Relaxed structures: Pnnm Ti2Se(100) on Fm-3m Cu(111)

2 cells of Ti2Se(100) on 17 of Cu(111), with [001] along [2-31]; the film is strained by −1.2% and −4.5% in the plane and +2.3% along its normal. The learned potential PET-MAD placed the film on the substrate, for up to three pairs of terminations. DFT then relaxed up to 6 Å on each side of the interface, with the rest of the substrate held and the rest of the film rigid, and the same atoms of each slab alone.

The interface (102 Cu, 24 Se and 48 Ti atoms), relaxed in r2SCAN+rVV10:
174
Lattice="-1.262 6.5574 0 -13.8817 -2.1858 0 0 0 38.4" pbc="T T F"
Cu -12.619 -1.462 7.651
Cu -10.095 -1.462 7.651
Cu -13.881 0.724 7.651
Cu -11.357 0.724 7.651
Cu -8.833 0.724 7.651
Cu -6.309 0.724 7.651
Cu -3.785 0.724 7.651
Cu -1.261 0.724 7.651
Cu -12.619 2.91 7.651
Cu -10.095 2.91 7.651
Cu -7.571 2.909 7.651
Cu -5.047 2.91 7.651
Cu -2.523 2.909 7.651
Cu -8.833 5.095 7.651
Cu -6.309 5.095 7.651
Cu -3.785 5.095 7.651
Cu -1.261 5.095 7.651
Cu -13.882 -0.734 9.679
Cu -11.358 -0.734 9.679
Cu -8.834 -0.734 9.679
Cu -6.31 -0.734 9.679
Cu -12.62 1.452 9.679
Cu -10.096 1.452 9.679
Cu -7.572 1.452 9.679
Cu -5.048 1.452 9.679
Cu -2.524 1.452 9.679
Cu -13.882 3.638 9.679
Cu -11.358 3.638 9.679
Cu -8.834 3.638 9.679
Cu -6.31 3.638 9.679
Cu -3.786 3.638 9.679
Cu -1.262 3.638 9.679
Cu -5.048 5.824 9.679
Cu -2.524 5.824 9.679
Cu -13.877 -2.184 11.711
Cu -12.615 0.002 11.711
Cu -10.091 0.002 11.711
Cu -7.567 0.002 11.711
Cu -5.043 0.002 11.711
Cu -2.519 0.002 11.711
Cu -13.877 2.188 11.711
Cu -11.353 2.188 11.711
Cu -8.829 2.188 11.711
Cu -6.305 2.188 11.711
Cu -3.781 2.188 11.711
Cu -1.257 2.188 11.711
Cu -12.615 4.374 11.711
Cu -10.091 4.374 11.711
Cu -7.567 4.374 11.711
Cu -5.043 4.374 11.711
Cu -2.519 4.374 11.711
Cu -10.132 -1.444 13.749
Cu -8.865 0.746 13.725
Cu -6.299 0.738 13.708
Cu -3.742 0.73 13.719
Cu -10.12 2.94 13.741
Cu -7.565 2.939 13.728
Cu -5.027 2.949 13.744
Cu -8.841 5.116 13.728
Cu -6.293 5.123 13.735
Cu -12.646 -1.464 13.804
Cu -11.395 0.741 13.773
Cu -1.238 0.716 13.82
Cu -12.641 2.905 13.794
Cu -2.511 2.915 13.802
Cu -3.746 5.088 13.774
Cu -1.257 5.078 13.803
Cu -13.889 0.711 13.851
Cu -8.828 -0.724 15.731
Cu -6.314 -0.72 15.738
Cu -7.578 1.445 15.677
Cu -4.98 1.47 15.661
Cu -8.823 3.646 15.742
Cu -4.978 5.819 15.741
Cu -11.431 -0.699 15.817
Cu -10.128 1.51 15.761
Cu -2.511 1.474 15.837
Cu -11.41 3.685 15.814
Cu -6.292 3.703 15.763
Cu -12.676 1.463 15.94
Cu -13.939 3.62 15.873
Cu -3.77 3.65 15.919
Cu -2.492 5.818 15.911
Cu -13.913 -0.734 16.041
Cu -1.283 3.652 15.955
Cu -10.015 -0.016 17.649
Cu -4.979 0.023 17.622
Cu -6.247 2.133 17.559
Cu -7.52 0.035 17.845
Cu -2.556 0.054 17.841
Cu -11.369 2.233 17.82
Cu -8.707 2.186 17.755
Cu -12.879 4.433 17.838
Cu -9.99 4.388 17.763
Cu -7.573 4.371 17.887
Cu -3.874 2.197 18.002
Cu -5.085 4.419 18.021
Cu -1.487 2.294 18.065
Cu -2.608 4.51 18.139
Cu -12.789 0.113 18.188
Cu -14.032 2.244 18.201
Cu -0.152 0.194 18.427
Se -10.762 0.584 19.742
Se -11.384 3.92 19.686
Ti -5.867 -0.45 19.819
Ti -6.551 2.864 19.817
Ti -8.622 -0.717 20.268
Ti -9.306 2.574 20.286
Ti -2.657 0.146 20.363
Ti -3.348 3.385 20.374
Ti -0.782 2.207 20.478
Ti -1.415 5.247 20.538
Ti -12.105 -1.361 20.61
Ti -12.633 1.956 20.656
Se -4.801 1.459 21.062
Se -5.406 4.756 21.07
Ti -7.337 1.111 21.695
Ti -7.948 4.38 21.691
Ti -10.287 0.634 22.272
Ti -10.923 3.921 22.255
Se -12.909 0.201 22.5
Se -13.543 3.481 22.511
Ti -2.907 1.779 22.812
Ti -3.534 5.062 22.815
Ti -4.835 -0.207 22.996
Ti -5.476 3.067 22.98
Ti -0.506 0.454 23.108
Ti -1.135 3.722 23.113
Ti -8.226 -0.734 23.699
Ti -8.86 2.546 23.704
Ti -11.388 -1.249 24.017
Ti -12.016 2.028 24.022
Se -6.708 1.196 24.151
Se -7.337 4.472 24.151
Se -2.711 0.125 24.744
Se -3.341 3.402 24.744
Se -10.063 0.661 24.935
Se -10.696 3.942 24.931
Se -13.334 -1.533 25.573
Ti -4.707 1.482 25.56
Se -13.964 1.746 25.573
Ti -5.338 4.761 25.56
Ti -1.585 1.992 26.124
Ti -2.216 5.271 26.124
Ti -7.772 0.996 26.414
Ti -8.403 4.274 26.414
Ti -9.579 -0.95 26.805
Ti -12.145 0.355 26.756
Ti -10.21 2.329 26.805
Ti -12.776 3.634 26.756
Se -5.604 -0.353 26.985
Se -6.234 2.925 26.985
Ti -3.072 0.048 27.518
Ti -3.703 3.327 27.518
Ti -13.954 -1.638 28.132
Ti -14.585 1.641 28.132
Se -11.347 -1.207 28.71
Ti -7.427 -0.615 28.708
Se -11.978 2.072 28.71
Ti -8.058 2.664 28.708
Ti -5.44 1.359 28.836
Ti -6.071 4.638 28.836
Ti -9.823 0.734 29.093
Ti -10.454 4.013 29.093
Ti -2.253 1.876 29.462
Ti -2.884 5.155 29.462
Ti -13.093 0.195 29.872
Ti -13.724 3.474 29.872
Se -3.765 -0.054 30.173
Se -4.396 3.225 30.173
Se -7.572 1.052 30.508
Se -8.203 4.331 30.508
Se -0.476 0.463 30.848
Se -1.107 3.742 30.848

The strained slab of Pnnm Ti2Se(100) alone (24 Se and 48 Ti atoms), relaxed in r2SCAN+rVV10:
72
Lattice="-1.262 6.5574 0 -13.8817 -2.1858 0 0 0 25.6" pbc="T T F"
Se -10.828 0.556 7.085
Se -11.459 3.835 7.085
Ti -5.98 -0.404 7.415
Ti -6.611 2.875 7.415
Ti -8.764 -0.781 7.947
Ti -9.395 2.498 7.947
Ti -2.483 0.208 8.236
Ti -3.114 3.486 8.236
Ti -0.718 2.139 8.344
Ti -1.349 5.418 8.344
Ti -11.942 -1.334 8.409
Ti -12.573 1.944 8.409
Se -4.735 1.519 8.509
Se -5.365 4.797 8.51
Ti -7.295 1.12 9.191
Ti -7.926 4.398 9.191
Ti -10.302 0.63 9.802
Ti -10.933 3.908 9.802
Se -12.872 0.209 10.233
Se -13.503 3.488 10.232
Ti -2.942 1.801 10.442
Ti -3.573 5.08 10.442
Ti -4.878 -0.183 10.5
Ti -5.509 3.096 10.5
Ti -0.509 0.463 10.765
Ti -1.14 3.741 10.765
Ti -8.217 -0.721 11.22
Ti -8.848 2.558 11.22
Ti -11.364 -1.239 11.695
Se -6.706 1.214 11.698
Ti -11.995 2.04 11.695
Se -7.337 4.493 11.698
Se -2.727 0.141 12.366
Se -3.358 3.419 12.366
Se -10.022 0.682 12.506
Se -10.653 3.96 12.506
Se -13.343 -1.519 13.17
Ti -4.716 1.496 13.157
Se -13.974 1.76 13.17
Ti -5.347 4.775 13.157
Ti -1.594 2.006 13.721
Ti -2.225 5.285 13.721
Ti -7.781 1.01 14.011
Ti -8.412 4.288 14.011
Ti -9.588 -0.936 14.402
Ti -12.155 0.369 14.353
Ti -10.219 2.343 14.402
Ti -12.785 3.648 14.353
Se -5.613 -0.339 14.582
Se -6.244 2.939 14.582
Ti -3.081 0.062 15.115
Ti -3.712 3.341 15.115
Ti -13.963 -1.624 15.729
Ti -14.594 1.655 15.729
Se -11.357 -1.193 16.307
Ti -7.436 -0.601 16.305
Se -11.988 2.086 16.307
Ti -8.067 2.678 16.305
Ti -5.449 1.373 16.433
Ti -6.08 4.652 16.433
Ti -9.833 0.748 16.69
Ti -10.464 4.027 16.69
Ti -2.262 1.89 17.059
Ti -2.893 5.168 17.059
Ti -13.102 0.209 17.469
Ti -13.733 3.488 17.469
Se -3.774 -0.04 17.77
Se -4.405 3.239 17.77
Se -7.581 1.066 18.105
Se -8.212 4.345 18.105
Se -0.486 0.477 18.445
Se -1.117 3.756 18.445

The interface (102 Cu, 24 Se and 48 Ti atoms), relaxed in r2SCAN+rVV10:
174
Lattice="-1.262 6.5574 0 -13.8817 -2.1858 0 0 0 38.4" pbc="T T F"
Cu -12.619 -1.462 7.523
Cu -10.095 -1.462 7.523
Cu -13.881 0.724 7.523
Cu -11.357 0.724 7.523
Cu -8.833 0.724 7.523
Cu -6.309 0.724 7.523
Cu -3.785 0.724 7.523
Cu -1.261 0.724 7.523
Cu -12.619 2.91 7.523
Cu -10.095 2.91 7.523
Cu -7.571 2.909 7.523
Cu -5.047 2.91 7.523
Cu -2.523 2.909 7.523
Cu -8.833 5.095 7.523
Cu -6.309 5.095 7.523
Cu -3.785 5.095 7.523
Cu -1.261 5.095 7.523
Cu -13.882 -0.734 9.551
Cu -11.358 -0.734 9.551
Cu -8.834 -0.734 9.551
Cu -6.31 -0.734 9.551
Cu -12.62 1.452 9.551
Cu -10.096 1.452 9.551
Cu -7.572 1.452 9.551
Cu -5.048 1.452 9.551
Cu -2.524 1.452 9.551
Cu -13.882 3.638 9.551
Cu -11.358 3.638 9.551
Cu -8.834 3.638 9.551
Cu -6.31 3.638 9.551
Cu -3.786 3.638 9.551
Cu -1.262 3.638 9.551
Cu -5.048 5.824 9.551
Cu -2.524 5.824 9.551
Cu -13.877 -2.184 11.583
Cu -12.615 0.002 11.583
Cu -10.091 0.002 11.583
Cu -7.567 0.002 11.583
Cu -5.043 0.002 11.583
Cu -2.519 0.002 11.583
Cu -13.877 2.188 11.583
Cu -11.353 2.188 11.583
Cu -8.829 2.188 11.583
Cu -6.305 2.188 11.583
Cu -3.781 2.188 11.583
Cu -1.257 2.188 11.583
Cu -12.615 4.374 11.583
Cu -10.091 4.374 11.583
Cu -7.567 4.374 11.583
Cu -5.043 4.374 11.583
Cu -2.519 4.374 11.583
Cu -12.577 -1.44 13.614
Cu -13.845 0.762 13.604
Cu -3.811 0.761 13.571
Cu -1.243 0.785 13.58
Cu -12.58 2.911 13.636
Cu -5.073 2.903 13.622
Cu -2.515 2.971 13.567
Cu -6.361 5.054 13.603
Cu -3.786 5.146 13.561
Cu -1.234 5.149 13.591
Cu -10.059 -1.501 13.711
Cu -11.31 0.704 13.666
Cu -6.334 0.686 13.682
Cu -7.612 2.838 13.659
Cu -10.086 2.855 13.723
Cu -8.856 5.039 13.722
Cu -8.832 0.661 13.787
Cu -2.557 1.56 15.53
Cu -3.814 3.737 15.54
Cu -5.141 5.849 15.486
Cu -13.8 -0.68 15.602
Cu -6.399 3.537 15.645
Cu -13.798 3.676 15.635
Cu -1.232 3.717 15.575
Cu -2.514 5.948 15.562
Cu -11.266 -0.753 15.732
Cu -5.096 1.431 15.693
Cu -12.525 1.455 15.672
Cu -6.343 -0.807 15.769
Cu -8.837 3.532 15.845
Cu -11.285 3.554 15.815
Cu -7.556 1.344 15.903
Cu -8.813 -0.848 16.027
Cu -10.039 1.361 15.964
Cu -2.817 0.098 17.403
Cu -5.233 4.465 17.449
Cu -1.195 2.159 17.484
Cu -3.916 2.364 17.535
Cu -2.551 4.554 17.485
Cu -13.745 -2.135 17.606
Cu -13.822 2.234 17.569
Cu -12.494 0.031 17.696
Cu -12.348 4.407 17.784
Cu -5.19 0.066 17.854
Cu -7.587 4.38 17.874
Cu -8.653 2.148 18.059
Cu -11.187 2.154 18.089
Cu -7.57 -0.083 18.164
Cu -6.251 2.276 18.233
Cu -9.961 0.004 18.328
Cu -9.963 4.219 18.467
Se -1.706 -0.123 19.381
Se -2.379 3.1 19.351
Se -12.45 -1.8 19.803
Ti -3.878 1.161 19.847
Se -13.092 1.541 19.776
Ti -4.519 4.478 19.765
Ti -6.77 0.744 20.493
Ti -7.504 3.961 20.474
Ti -0.616 1.763 20.599
Ti -9.3 1.956 20.552
Ti -1.276 5.016 20.588
Ti -8.701 -1.008 20.672
Ti -11.792 3.443 20.793
Ti -11.295 0.128 20.853
Se -4.76 -0.668 21.242
Se -5.369 2.666 21.246
Ti -2.203 -0.218 21.847
Ti -2.833 3.08 21.84
Ti -12.985 -1.869 22.433
Ti -13.616 1.428 22.425
Se -10.397 -1.438 22.704
Se -11.022 1.852 22.682
Ti -6.554 -0.868 23.01
Ti -7.181 2.415 23.007
Ti -4.572 1.097 23.106
Ti -5.213 4.378 23.127
Ti -8.93 0.495 23.295
Ti -9.557 3.769 23.285
Ti -1.235 1.663 23.788
Ti -1.869 4.94 23.789
Ti -11.959 0.006 24.195
Ti -12.589 3.279 24.197
Se -2.717 -0.279 24.317
Se -3.345 2.994 24.315
Se -6.707 0.806 24.941
Se -7.338 4.085 24.941
Se -13.33 -1.927 25.066
Se -13.961 1.352 25.066
Ti -4.727 -0.549 25.688
Se -9.995 0.271 25.728
Ti -5.358 2.73 25.688
Se -10.626 3.55 25.728
Ti -7.861 -1.064 26.266
Ti -8.492 2.215 26.266
Ti -1.666 -0.058 26.637
Ti -2.297 3.22 26.637
Ti -11.183 -1.619 26.917
Ti -13.769 -0.313 26.93
Ti -11.814 1.66 26.917
Ti -14.4 2.966 26.93
Se -3.807 1.292 27.11
Se -4.438 4.571 27.11
Ti -6.362 0.883 27.656
Ti -6.993 4.162 27.656
Ti -9.382 0.376 28.274
Ti -10.013 3.655 28.274
Ti -4.117 -0.44 28.868
Se -12.025 -0.068 28.88
Ti -4.748 2.839 28.868
Se -12.656 3.211 28.88
Ti -13.628 -2.019 29.09
Ti -14.259 1.259 29.09
Ti -2.148 1.516 29.069
Ti -2.779 4.795 29.069
Ti -7.199 -0.948 29.607
Ti -7.83 2.33 29.607
Ti -10.244 -1.46 29.996
Ti -10.875 1.819 29.996
Se -5.664 0.993 30.313
Se -6.295 4.272 30.313
Se -8.97 0.46 30.978
Se -9.601 3.739 30.978

The strained slab of Pnnm Ti2Se(100) alone (24 Se and 48 Ti atoms), relaxed in r2SCAN+rVV10:
72
Lattice="-1.262 6.5574 0 -13.8817 -2.1858 0 0 0 25.6" pbc="T T F"
Se -1.762 -0.097 6.775
Se -2.393 3.182 6.775
Se -12.341 -1.748 7.449
Se -12.972 1.53 7.449
Ti -3.686 1.256 7.741
Ti -4.317 4.535 7.741
Ti -0.614 1.776 8.17
Ti -1.246 5.055 8.17
Ti -6.998 0.703 8.623
Ti -7.628 3.982 8.622
Ti -8.739 -1.203 8.744
Ti -9.371 2.08 8.744
Ti -11.347 0.115 8.843
Ti -11.979 3.393 8.844
Se -4.773 -0.619 8.967
Se -5.404 2.659 8.967
Ti -2.165 -0.175 9.484
Ti -2.796 3.104 9.484
Ti -13.013 -1.857 10.148
Ti -13.644 1.422 10.148
Se -10.453 -1.444 10.65
Se -11.084 1.834 10.65
Ti -6.527 -0.868 10.841
Ti -7.158 2.411 10.841
Ti -4.557 1.115 10.892
Ti -5.188 4.394 10.892
Ti -8.939 0.48 11.162
Ti -9.57 3.759 11.162
Ti -1.232 1.672 11.513
Ti -1.863 4.95 11.513
Se -2.719 -0.267 12.05
Se -3.35 3.012 12.05
Ti -11.99 -0.005 12.073
Ti -12.621 3.274 12.073
Se -6.715 0.803 12.746
Se -7.346 4.081 12.746
Se -13.338 -1.93 12.871
Se -13.969 1.349 12.871
Ti -4.735 -0.552 13.493
Se -10.003 0.268 13.533
Ti -5.366 2.727 13.493
Se -10.634 3.547 13.533
Ti -7.869 -1.067 14.072
Ti -8.5 2.211 14.072
Ti -1.674 -0.062 14.442
Ti -2.305 3.217 14.442
Ti -11.191 -1.622 14.722
Ti -13.776 -0.316 14.735
Ti -11.822 1.657 14.722
Ti -14.407 2.962 14.735
Se -3.815 1.289 14.915
Se -4.446 4.568 14.915
Ti -6.37 0.879 15.461
Ti -7 4.158 15.461
Ti -9.39 0.373 16.08
Ti -10.021 3.651 16.08
Ti -4.124 -0.443 16.673
Se -12.033 -0.071 16.685
Ti -4.755 2.835 16.673
Se -12.664 3.207 16.685
Ti -13.636 -2.023 16.895
Ti -14.267 1.256 16.895
Ti -2.155 1.513 16.874
Ti -2.786 4.791 16.874
Ti -7.207 -0.952 17.412
Ti -7.838 2.327 17.412
Ti -10.252 -1.463 17.802
Ti -10.883 1.816 17.802
Se -5.671 0.99 18.118
Se -6.302 4.269 18.118
Se -8.977 0.457 18.783
Se -9.608 3.735 18.783

The interface (102 Cu, 24 Se and 48 Ti atoms), relaxed in r2SCAN+rVV10:
174
Lattice="-1.262 6.5574 0 -13.8817 -2.1858 0 0 0 38.4" pbc="T T F"
Cu -12.619 -1.462 7.636
Cu -10.095 -1.462 7.636
Cu -13.881 0.724 7.636
Cu -11.357 0.724 7.636
Cu -8.833 0.724 7.636
Cu -6.309 0.724 7.636
Cu -3.785 0.724 7.636
Cu -1.261 0.724 7.636
Cu -12.619 2.91 7.636
Cu -10.095 2.91 7.636
Cu -7.571 2.909 7.636
Cu -5.047 2.91 7.636
Cu -2.523 2.909 7.636
Cu -8.833 5.095 7.636
Cu -6.309 5.095 7.636
Cu -3.785 5.095 7.636
Cu -1.261 5.095 7.636
Cu -13.882 -0.734 9.664
Cu -11.358 -0.734 9.664
Cu -8.834 -0.734 9.664
Cu -6.31 -0.734 9.664
Cu -12.62 1.452 9.664
Cu -10.096 1.452 9.664
Cu -7.572 1.452 9.664
Cu -5.048 1.452 9.664
Cu -2.524 1.452 9.664
Cu -13.882 3.638 9.664
Cu -11.358 3.638 9.664
Cu -8.834 3.638 9.664
Cu -6.31 3.638 9.664
Cu -3.786 3.638 9.664
Cu -1.262 3.638 9.664
Cu -5.048 5.824 9.664
Cu -2.524 5.824 9.664
Cu -13.877 -2.184 11.697
Cu -12.615 0.002 11.697
Cu -10.091 0.002 11.697
Cu -7.567 0.002 11.697
Cu -5.043 0.002 11.697
Cu -2.519 0.002 11.697
Cu -13.877 2.188 11.697
Cu -11.353 2.188 11.697
Cu -8.829 2.188 11.697
Cu -6.305 2.188 11.697
Cu -3.781 2.188 11.697
Cu -1.257 2.188 11.697
Cu -12.615 4.374 11.697
Cu -10.091 4.374 11.697
Cu -7.567 4.374 11.697
Cu -5.043 4.374 11.697
Cu -2.519 4.374 11.697
Cu -10.107 -1.44 13.734
Cu -11.371 0.734 13.739
Cu -8.836 0.746 13.726
Cu -6.303 0.74 13.74
Cu -12.639 2.919 13.734
Cu -10.101 2.931 13.728
Cu -7.566 2.928 13.739
Cu -5.041 2.929 13.741
Cu -8.828 5.116 13.741
Cu -6.298 5.113 13.742
Cu -12.631 -1.472 13.773
Cu -13.904 0.704 13.768
Cu -3.779 0.738 13.754
Cu -1.265 0.705 13.767
Cu -2.516 2.904 13.759
Cu -3.772 5.099 13.757
Cu -1.265 5.079 13.806
Cu -11.394 3.662 15.743
Cu -13.911 -0.783 15.844
Cu -11.388 -0.719 15.794
Cu -8.84 -0.705 15.75
Cu -6.28 -0.71 15.781
Cu -2.487 1.445 15.83
Cu -12.68 1.451 15.75
Cu -10.112 1.48 15.755
Cu -7.573 1.463 15.765
Cu -5.037 1.485 15.78
Cu -8.816 3.649 15.761
Cu -3.741 3.642 15.793
Cu -6.298 3.662 15.782
Cu -4.999 5.849 15.798
Cu -13.905 3.62 15.874
Cu -1.263 3.602 15.912
Cu -2.499 5.806 15.891
Cu -11.501 2.196 17.7
Cu -10.063 4.344 17.69
Cu -12.704 0.013 17.788
Cu -10.099 0.005 17.769
Cu -7.563 0.012 17.776
Cu -5.01 0.028 17.792
Cu -8.828 2.202 17.801
Cu -6.326 2.195 17.8
Cu -3.744 2.198 17.787
Cu -7.566 4.407 17.829
Cu -5.04 4.377 17.752
Cu -2.385 0.027 17.923
Cu -12.706 4.398 17.867
Cu -2.473 4.396 17.985
Cu -13.952 2.194 18.061
Cu -1.201 2.189 18.095
Cu -13.812 -2.164 18.557
Se -10.476 1.534 19.776
Se -11.084 4.812 19.792
Se -3.626 0.91 19.93
Se -4.189 4.205 19.961
Ti -12.014 -0.484 20.174
Ti -12.65 2.884 20.212
Se -7.183 2.044 20.262
Se -7.828 5.33 20.256
Ti -1.663 4.586 20.846
Ti -1.058 1.26 20.89
Ti -8.701 0.121 21.048
Ti -9.322 3.391 21.041
Ti -6.174 3.911 21.649
Ti -5.553 0.624 21.658
Se -13.497 1.011 21.676
Ti -3.503 2.629 21.721
Se -14.13 4.298 21.729
Ti -4.136 5.928 21.729
Ti -10.939 1.433 22.332
Ti -11.571 4.723 22.339
Ti -7.903 1.934 22.977
Ti -8.533 5.209 22.978
Se -5.338 2.353 23.456
Se -5.969 5.63 23.46
Ti -12.686 -0.534 23.611
Ti -13.308 2.731 23.608
Ti -1.357 2.946 23.58
Ti -1.994 6.219 23.594
Ti -3.164 1.01 24.023
Ti -3.797 4.284 24.026
Ti -9.385 0.001 24.344
Ti -10.014 3.281 24.343
Ti -6.248 0.51 24.862
Se -11.495 1.341 24.88
Ti -6.878 3.788 24.862
Se -12.128 4.619 24.88
Se -0.975 1.327 25.554
Se -1.606 4.606 25.554
Se -8.233 1.866 25.667
Se -8.864 5.144 25.667
Se -4.267 0.786 26.308
Ti -13.496 1.061 26.315
Se -4.898 4.065 26.308
Ti -14.127 4.339 26.315
Ti -2.759 2.725 26.811
Ti -3.39 6.004 26.811
Ti -10.438 1.548 27.263
Ti -11.069 4.827 27.263
Ti -8.004 0.21 27.577
Ti -6.058 2.187 27.559
Ti -8.635 3.488 27.577
Ti -6.689 5.465 27.559
Se -11.962 -0.384 27.772
Se -12.593 2.895 27.772
Ti -0.648 1.38 28.239
Ti -1.279 4.659 28.239
Ti -3.638 0.882 28.807
Ti -4.269 4.161 28.807
Se -6.189 0.489 29.545
Se -6.82 3.767 29.545
Ti -12.927 1.154 29.556
Ti -13.558 4.433 29.556
Ti -10.231 -0.143 29.665
Ti -8.444 1.801 29.74
Ti -10.862 3.136 29.665
Ti -9.075 5.079 29.74
Ti -2.189 2.795 30.086
Ti -2.82 6.074 30.086
Ti -4.931 2.405 30.64
Ti -5.562 5.684 30.64
Se -13.978 -0.724 30.902
Se -14.609 2.555 30.902

The strained slab of Pnnm Ti2Se(100) alone (24 Se and 48 Ti atoms), relaxed in r2SCAN+rVV10:
72
Lattice="-1.262 6.5574 0 -13.8817 -2.1858 0 0 0 25.6" pbc="T T F"
Se -10.583 1.514 7.123
Se -11.214 4.793 7.123
Se -3.402 0.941 7.398
Se -4.033 4.22 7.398
Se -7.294 2.025 7.787
Se -7.925 5.303 7.787
Ti -11.878 -0.407 8.084
Ti -12.509 2.871 8.084
Ti -8.79 0.098 8.527
Ti -9.421 3.377 8.527
Ti -1.179 1.258 8.851
Ti -1.811 4.537 8.852
Ti -5.573 0.621 9.081
Ti -6.204 3.899 9.081
Ti -3.594 2.606 9.203
Ti -4.225 5.885 9.203
Se -13.555 1.008 9.345
Se -14.186 4.287 9.345
Ti -10.967 1.434 9.848
Ti -11.598 4.713 9.848
Ti -7.957 1.925 10.47
Ti -8.588 5.204 10.47
Se -5.405 2.338 10.949
Se -6.036 5.616 10.949
Ti -1.43 2.935 11.207
Ti -2.061 6.214 11.207
Ti -12.736 -0.549 11.258
Ti -13.367 2.73 11.258
Ti -3.228 0.991 11.527
Ti -3.859 4.27 11.527
Ti -9.414 0 11.874
Ti -10.045 3.278 11.874
Ti -6.283 0.502 12.391
Se -11.52 1.344 12.421
Ti -6.914 3.781 12.391
Se -12.151 4.623 12.421
Se -1.006 1.322 13.101
Se -1.637 4.601 13.101
Se -8.264 1.861 13.214
Se -8.895 5.139 13.214
Se -4.298 0.781 13.855
Ti -13.527 1.056 13.862
Se -4.929 4.06 13.855
Ti -14.158 4.334 13.862
Ti -2.79 2.72 14.358
Ti -3.421 5.999 14.358
Ti -10.469 1.543 14.81
Ti -11.1 4.822 14.81
Ti -8.035 0.205 15.124
Ti -6.089 2.182 15.107
Ti -8.666 3.483 15.124
Ti -6.72 5.46 15.107
Se -11.993 -0.389 15.319
Se -12.624 2.89 15.319
Ti -0.679 1.375 15.786
Ti -1.31 4.654 15.786
Ti -3.669 0.877 16.354
Ti -4.3 4.156 16.354
Se -6.22 0.483 17.092
Ti -12.958 1.149 17.103
Se -6.851 3.762 17.092
Ti -13.589 4.428 17.103
Ti -10.262 -0.148 17.212
Ti -10.893 3.131 17.212
Ti -8.475 1.796 17.287
Ti -9.107 5.074 17.287
Ti -2.22 2.79 17.633
Ti -2.851 6.069 17.633
Ti -4.962 2.401 18.187
Ti -5.593 5.679 18.187
Se -14.009 -0.729 18.45
Se -14.64 2.55 18.45
